Computed properties of Cs2MgGeTe4 (I-42m)

This crystal was modelled from K2MgSnTe4 (I-42m; itself a constructed crystal) by replacing Sn by Ge, then replacing K by Cs.

The geometry is from r2SCAN (our DFT code, 500 eV cutoff) under symmetry constraints. Single-point runs followed with the hybrid HSE06 (VASP). Values from PBEsol (our DFT code) and the machine-learned potential PET-OMAD-S follow a separate relaxation.

Computing times, on virtual CPUs of a shared AMD EPYC server
Method | k-points | One run
r2SCAN (our DFT code) | 6×6×6 | 3.3 min on 1 CPU
PBEsol (our DFT code) | 6×6×6 | 1.9 min on 1 CPU
SCAN (VASP) | 6×6×6 | not given
TM (VASP) | 6×6×6 | not given
HSE06 (VASP) | 4×4×4 | not given
HISS (our DFT code) | 6×6×6 | 4.5 min on 8 CPUs
PET-OMAD-S | n/a | 1.4 s on 1 CPU
One run is the wall time to compute the 8-atom cell from scratch, at fixed geometry with those k-points, plus any analysis of its bands, orbitals and charges, which differs between methods.

Spin-orbit coupling is left out of the properties listed below, though the crystal holds Te.

Band gap (eV): r2SCAN gives 1.29, HSE06 gives 1.75, PBEsol gives 0.79
Formation energy (eV/atom): r2SCAN gives −0.882, PBEsol gives −0.702, PET-OMAD-S gives −0.705
Volume per atom (Å³): r2SCAN gives 39.11, PBEsol gives 36.71, PET-OMAD-S gives 36.59
Bulk modulus (GPa): PBEsol gives 17, PET-OMAD-S gives 18
Harmonic-mean electron mass (m_e): r2SCAN gives 0.521, PBEsol gives 0.415
Harmonic-mean hole mass (m_e): r2SCAN gives 0.59, PBEsol gives 0.48
Shear modulus (GPa): PBEsol gives 8, PET-OMAD-S gives 9
Debye temperature from elasticity (K): PBEsol gives 129, PET-OMAD-S gives 136
Highest TO phonon at Γ (cm⁻¹): r2SCAN gives 262, PBEsol gives 259, PET-OMAD-S gives 263

In r2SCAN the gap is indirect; the valence edge is mainly Te p; the conduction edge is mainly Te p and Ge s.

At 0 K, r2SCAN finds no imaginary vibration at the zone centre.

Tetragonal, I-42m (No. 121), with a = 9.224 Å, c = 7.355 Å
Mg 2a (0, 0, 0)
Cs 4c (0, 1/2, 0)
Ge 2b (0, 0, 1/2)
Te 8i (0.345, 0.345, 0.227)

Mg has 4 Te at 2.85 Å; Ge has 4 Te at 2.62 Å.